Relaxed structures from a DFT study of these cases:
- bis(tert-butylimido)bis(dimethylamido)molybdenum adsorbed on a full inhibitor layer of trimethoxy(propyl)silane (bound by Si(nPr)(OMe)3 → SiC5H13O2* + CH2O* + ½ H2; 2.0 per nm²) on bare Mo(110)
- the reaction Mo(NtBu)2(NMe2)2 → Mo(NtBu)2(NMe2)* + NMe2* (Mo(NtBu)2(NMe2)2 = bis(tert-butylimido)bis(dimethylamido)molybdenum) at a full inhibitor layer of trimethoxy(propyl)silane (bound by Si(nPr)(OMe)3 → SiC5H13O2* + CH2O* + ½ H2; 2.0 per nm²) on bare Mo(110)
- the reaction [C5H13O2Si]* + Mo(NtBu)2(NMe2)2 → NMe2* + [C5H13O2Si]Mo(NtBu)2(NMe2)* (Mo(NtBu)2(NMe2)2 = bis(tert-butylimido)bis(dimethylamido)molybdenum) at a full inhibitor layer of trimethoxy(propyl)silane (bound by Si(nPr)(OMe)3 → SiC5H13O2* + CH2O* + ½ H2; 2.0 per nm²) on bare Mo(110)
- the reaction Mo(NtBu)2(NMe2)2 → Mo(NtBu)(NMe2)2* + NtBu* (Mo(NtBu)2(NMe2)2 = bis(tert-butylimido)bis(dimethylamido)molybdenum) at a full inhibitor layer of trimethoxy(propyl)silane (bound by Si(nPr)(OMe)3 → SiC5H13O2* + CH2O* + ½ H2; 2.0 per nm²) on bare Mo(110)
- bis(tert-butylimido)bis(dimethylamido)molybdenum adsorbed on a full inhibitor layer of trimethoxy(propyl)silane (bound by Si(nPr)(OMe)3 → SiC5H13O2* + CH2O* + ½ H2; 2.0 per nm²), less one molecule per cell, on bare Mo(110)
- the reaction [CH2O]* + Mo(NtBu)2(NMe2)2 → NMe2* + [CH2O]Mo(NtBu)2(NMe2)* (Mo(NtBu)2(NMe2)2 = bis(tert-butylimido)bis(dimethylamido)molybdenum) at a full inhibitor layer of trimethoxy(propyl)silane (bound by Si(nPr)(OMe)3 → SiC5H13O2* + CH2O* + ½ H2; 2.0 per nm²), less one molecule per cell, on bare Mo(110)
- the reaction Mo(NtBu)2(NMe2)2 → Mo(NtBu)2(NMe2)* + NMe2* (Mo(NtBu)2(NMe2)2 = bis(tert-butylimido)bis(dimethylamido)molybdenum) at a full inhibitor layer of trimethoxy(propyl)silane (bound by Si(nPr)(OMe)3 → SiC5H13O2* + CH2O* + ½ H2; 2.0 per nm²), less one molecule per cell, on bare Mo(110)
- the reaction Mo(NtBu)2(NMe2)2 → Mo(NtBu)(NMe2)2* + NtBu* (Mo(NtBu)2(NMe2)2 = bis(tert-butylimido)bis(dimethylamido)molybdenum) at a full inhibitor layer of trimethoxy(propyl)silane (bound by Si(nPr)(OMe)3 → SiC5H13O2* + CH2O* + ½ H2; 2.0 per nm²), less one molecule per cell, on bare Mo(110)

They can include metastable forms and reference structures, such as a clean host or a free molecule. Learned potentials proposed many of the starting structures, and made any amorphous part.

A slab (C24H60Mo89N4O6Si2), relaxed in r2SCAN+rVV10 with the first 44 atoms held:
185
Lattice="12.9631 0 0 -6.1003 11.8623 0 0 0 30" pbc="T T F"
Mo 6.482 0 6
Mo 9.15 0.539 6
Mo 11.819 1.078 6
Mo 1.525 1.618 6
Mo 4.194 2.157 6
Mo 6.863 2.696 6
Mo 9.532 3.235 6
Mo -0.762 3.774 6
Mo 1.906 4.314 6
Mo 4.575 4.853 6
Mo 7.244 5.392 6
Mo -3.05 5.931 6
Mo -0.381 6.47 6
Mo 2.288 7.01 6
Mo 4.957 7.549 6
Mo 7.625 8.088 6
Mo -2.669 8.627 6
Mo 0 9.166 6
Mo 2.669 9.706 6
Mo 5.338 10.245 6
Mo -4.957 10.784 6
Mo -2.288 11.323 6
Mo 0 0 8.223
Mo 2.669 0.539 8.223
Mo 5.338 1.078 8.223
Mo 8.007 1.618 8.223
Mo 10.676 2.157 8.223
Mo 0.381 2.696 8.223
Mo 3.05 3.235 8.223
Mo 5.719 3.774 8.223
Mo 8.388 4.314 8.223
Mo -1.906 4.853 8.223
Mo 0.763 5.392 8.223
Mo 3.431 5.931 8.223
Mo 6.1 6.47 8.223
Mo 8.769 7.01 8.223
Mo -1.525 7.549 8.223
Mo 1.144 8.088 8.223
Mo 3.813 8.627 8.223
Mo 6.482 9.166 8.223
Mo -3.813 9.706 8.223
Mo -1.144 10.245 8.223
Mo 1.525 10.784 8.223
Mo 4.194 11.323 8.223
Mo 4.197 2.16 10.413
Mo -0.753 3.752 10.446
Mo -3.057 5.962 10.423
Mo -0.383 6.508 10.448
Mo -2.679 8.632 10.449
Mo -2.292 11.325 10.435
Mo 0.423 11.848 10.442
Mo 9.166 0.556 10.492
Mo 11.813 1.08 10.468
Mo 1.53 1.606 10.45
Mo 6.876 2.685 10.464
Mo 9.534 3.229 10.487
Mo 1.905 4.318 10.452
Mo 4.574 4.844 10.471
Mo 7.239 5.381 10.46
Mo 2.307 7.001 10.463
Mo 4.951 7.528 10.461
Mo 7.622 8.096 10.455
Mo 0 9.154 10.473
Mo 2.663 9.685 10.49
Mo 5.316 10.238 10.475
Mo -4.973 10.787 10.458
Mo 5.305 1.078 12.531
Mo -1.179 10.27 12.549
Mo 2.657 0.548 12.593
Mo 0.426 2.709 12.62
Mo 3.047 3.186 12.593
Mo 5.759 3.809 12.645
Mo 8.396 4.352 12.584
Mo -1.891 4.898 12.586
Mo 0.725 5.417 12.563
Mo 6.069 6.495 12.575
Mo 8.788 7.037 12.578
Mo 3.752 8.582 12.644
Mo 6.52 9.154 12.589
Mo -3.848 9.706 12.583
Mo 1.542 10.796 12.623
Mo 4.237 11.27 12.648
Mo 6.866 11.853 12.586
Mo 8.01 1.597 12.702
Mo 10.703 2.155 12.733
Mo 3.457 5.927 12.669
Mo -1.537 7.552 12.705
Mo 1.049 8.108 12.734
O 2.915 4.4 14.247
C 1.517 4.098 14.297
N -0.396 8.259 14.447
H -0.514 10.467 14.448
C 3.558 9.997 14.477
H 0.98 5.053 14.582
H 3.965 8.975 14.747
Si 5.952 1.9 14.758
O 5.78 3.604 14.825
O 10.643 2.366 14.934
Si 10.649 4.121 14.928
H 4.284 10.706 14.932
O 7.642 1.747 14.984
H 1.284 3.434 15.139
C -0.728 9.546 15.062
O 2.252 10.161 15.058
H 8.205 4.578 15.182
H -0.187 6.316 15.267
H -3.397 6.757 15.313
H 3.226 0.715 15.428
H -1.761 9.569 15.429
H 5.305 5.45 15.532
H 11.397 0.574 15.582
C -0.289 7.343 15.591
H -0.435 1.934 15.712
C 11.483 1.633 15.825
C 9.082 4.717 15.838
H 9.107 0.616 15.864
H 3.257 2.396 15.889
C 5.479 4.446 15.926
H 7.167 6.847 15.93
H -0.058 9.751 15.909
O -1.072 4.403 16.022
H 2.91 5.795 16.045
C 8.281 1.259 16.158
C 3.559 1.396 16.223
C 9.214 6.201 16.199
H -1.189 7.404 16.216
H 0.573 7.63 16.207
C 5.084 1.322 16.33
H 4.576 4.103 16.428
H 5.497 9.247 16.536
H 5.392 0.294 16.557
H 6.321 4.464 16.623
H 8.676 2.095 16.741
H 8.861 4.133 16.741
C 7.94 6.861 16.705
H 7.581 0.689 16.767
H 11.158 1.803 16.855
H -2.959 6.317 16.948
C 2.478 5.714 17.041
H 1.395 5.789 16.954
H 8.12 7.909 16.963
Mo 2.648 9.791 17.004
H 6.33 10.735 16.997
H 5.429 1.946 17.166
H 5.086 6.707 17.304
N 2.876 8.085 17.316
C 5.592 9.99 17.328
H 1.755 1.115 17.399
C -1.127 4.373 17.427
H 2.712 4.726 17.448
C 2.84 1.05 17.521
H 7.549 6.354 17.592
N 4.319 10.635 17.613
H 3.077 0.032 17.843
H -0.367 3.681 17.809
H 10.859 4.052 17.809
H -0.914 5.369 17.833
C 3.022 6.804 17.964
H -1.194 10.311 18.065
N 1.481 10.478 18.118
C 4.52 6.603 18.228
H 5.995 9.488 18.219
H 3.131 1.727 18.329
H 11.376 0.393 18.54
H 4.704 5.611 18.65
H 5.96 0.686 18.673
H -0.521 8.812 18.719
C 4.439 11.567 18.717
H 9.625 0.286 18.83
H 4.878 7.356 18.933
C -0.714 9.865 18.936
H 1.214 7.008 19.139
C 2.266 6.758 19.291
C 0.597 10.589 19.26
C 6.431 0.213 19.53
H 7.366 0.733 19.748
H 2.324 5.752 19.713
H 4.646 11.046 19.664
H -1.401 9.93 19.783
H 2.7 7.457 20.006
H 5.769 0.32 20.392
H 1.356 8.904 20.397
C 1.247 9.979 20.504
H 2.233 10.417 20.67
H 0.627 10.18 21.381

A slab (C24H60Mo89N4O6Si2), relaxed in r2SCAN+rVV10 with the first 44 atoms held:
185
Lattice="12.9631 0 0 -6.1003 11.8623 0 0 0 30" pbc="T T F"
Mo 6.482 0 6
Mo 9.15 0.539 6
Mo 11.819 1.078 6
Mo 1.525 1.618 6
Mo 4.194 2.157 6
Mo 6.863 2.696 6
Mo 9.532 3.235 6
Mo -0.762 3.774 6
Mo 1.906 4.314 6
Mo 4.575 4.853 6
Mo 7.244 5.392 6
Mo -3.05 5.931 6
Mo -0.381 6.47 6
Mo 2.288 7.01 6
Mo 4.957 7.549 6
Mo 7.625 8.088 6
Mo -2.669 8.627 6
Mo 0 9.166 6
Mo 2.669 9.706 6
Mo 5.338 10.245 6
Mo -4.957 10.784 6
Mo -2.288 11.323 6
Mo 0 0 8.223
Mo 2.669 0.539 8.223
Mo 5.338 1.078 8.223
Mo 8.007 1.618 8.223
Mo 10.676 2.157 8.223
Mo 0.381 2.696 8.223
Mo 3.05 3.235 8.223
Mo 5.719 3.774 8.223
Mo 8.388 4.314 8.223
Mo -1.906 4.853 8.223
Mo 0.763 5.392 8.223
Mo 3.431 5.931 8.223
Mo 6.1 6.47 8.223
Mo 8.769 7.01 8.223
Mo -1.525 7.549 8.223
Mo 1.144 8.088 8.223
Mo 3.813 8.627 8.223
Mo 6.482 9.166 8.223
Mo -3.813 9.706 8.223
Mo -1.144 10.245 8.223
Mo 1.525 10.784 8.223
Mo 4.194 11.323 8.223
Mo 1.532 1.606 10.448
Mo 4.196 2.16 10.411
Mo -0.753 3.75 10.446
Mo -3.057 5.961 10.421
Mo -0.384 6.506 10.447
Mo -2.68 8.631 10.447
Mo -2.291 11.325 10.435
Mo 0.422 11.848 10.443
Mo 9.163 0.557 10.491
Mo 11.812 1.079 10.467
Mo 6.875 2.685 10.461
Mo 9.534 3.23 10.484
Mo 1.905 4.319 10.452
Mo 4.572 4.847 10.471
Mo 7.239 5.382 10.457
Mo 2.307 7.004 10.465
Mo 4.951 7.531 10.461
Mo 7.623 8.096 10.455
Mo -0.001 9.154 10.472
Mo 2.664 9.688 10.489
Mo 5.316 10.238 10.473
Mo -4.973 10.787 10.458
Mo 5.3 1.082 12.532
Mo -1.177 10.27 12.547
Mo 2.658 0.549 12.59
Mo 0.432 2.704 12.617
Mo 3.047 3.194 12.598
Mo 5.759 3.806 12.632
Mo 8.4 4.351 12.579
Mo -1.888 4.892 12.588
Mo 0.732 5.409 12.56
Mo 6.072 6.496 12.573
Mo 8.786 7.034 12.576
Mo 3.752 8.592 12.649
Mo 6.518 9.152 12.588
Mo -3.848 9.703 12.583
Mo 1.539 10.793 12.631
Mo -6.096 11.853 12.584
Mo 8.01 1.601 12.696
Mo 10.701 2.153 12.731
Mo 3.462 5.931 12.671
Mo -1.533 7.537 12.701
Mo 1.053 8.114 12.719
Mo 4.229 11.267 12.653
C 1.551 4.093 14.305
O 2.943 4.409 14.262
N -0.385 8.223 14.437
C 3.549 10.037 14.496
H -0.544 10.428 14.458
H 0.999 5.04 14.577
H 3.92 8.996 14.746
Si 5.932 1.913 14.763
O 5.813 3.619 14.802
O 10.66 2.353 14.934
Si 10.699 4.109 14.937
O 7.619 1.733 14.975
H 4.276 10.702 15.006
H 1.32 3.426 15.144
C -0.764 9.496 15.056
O 2.231 10.204 15.062
H 8.287 4.658 15.247
H -0.079 6.287 15.238
H 3.158 1.347 15.264
H -3.175 6.754 15.42
H -1.809 9.497 15.386
H 11.449 0.55 15.505
H 6.08 5.472 15.589
C -0.186 7.312 15.569
H -0.411 1.922 15.695
C 11.512 1.598 15.795
H 9.119 0.677 15.879
C 5.634 4.521 15.877
C 9.176 4.737 15.895
H -0.129 9.711 15.925
O -0.991 4.366 16.001
H 7.437 7.074 16
H 4.571 4.659 16.06
H 0.703 7.617 16.135
C 8.258 1.275 16.157
C 3.538 1.663 16.248
H 2.776 5.918 16.184
H -1.048 7.343 16.246
C 5.037 1.351 16.327
H 3.391 2.749 16.27
C 9.397 6.202 16.29
H 5.193 0.27 16.421
H 7.566 0.672 16.751
H 11.183 1.718 16.831
H 8.598 2.126 16.754
H 6.137 4.144 16.773
H 8.942 4.144 16.789
C 8.164 6.931 16.804
H 5.125 6.998 16.775
H 5.467 9.799 16.897
H -2.778 6.246 17.049
Mo 2.5 9.901 17.032
H 1.641 1.306 17.233
H 5.474 1.803 17.228
H 8.426 7.925 17.179
H -3.377 11.777 17.238
C 2.689 1.005 17.327
C 2.586 5.877 17.258
C -1.002 4.301 17.406
H 1.511 5.968 17.419
N 2.959 8.262 17.399
H 2.905 4.902 17.637
H 7.68 6.378 17.614
H 6.022 11.341 17.564
H -0.236 3.593 17.746
C 5.334 10.499 17.723
H -1.969 3.98 17.812
H -0.767 5.286 17.828
C 4.845 6.861 17.818
N 3.963 10.976 17.8
C 3.33 6.999 17.986
H -1.137 8.801 18.031
N 1.119 10.351 18.024
H 5.179 5.877 18.154
H 3.029 1.272 18.332
H -1.429 11.217 18.342
H 5.359 7.619 18.41
H 10.619 0.91 18.74
H 0.238 7.94 18.73
H 5.635 9.997 18.654
C 9.908 0.082 18.868
H 8.898 0.488 18.875
C -0.486 8.737 18.904
C 0.229 10.072 19.135
C -0.81 11.191 19.235
H 5.779 0.299 19.344
C 2.998 6.961 19.48
H 1.924 7.03 19.652
H -1.096 8.481 19.773
H 3.353 6.019 19.905
H 4.012 11.494 19.852
H 3.494 7.782 20.001
H -1.457 11.027 20.1
H 1.824 9.267 20.369
C 1.05 10.031 20.429
H 1.527 10.996 20.606
H 0.399 9.809 21.279
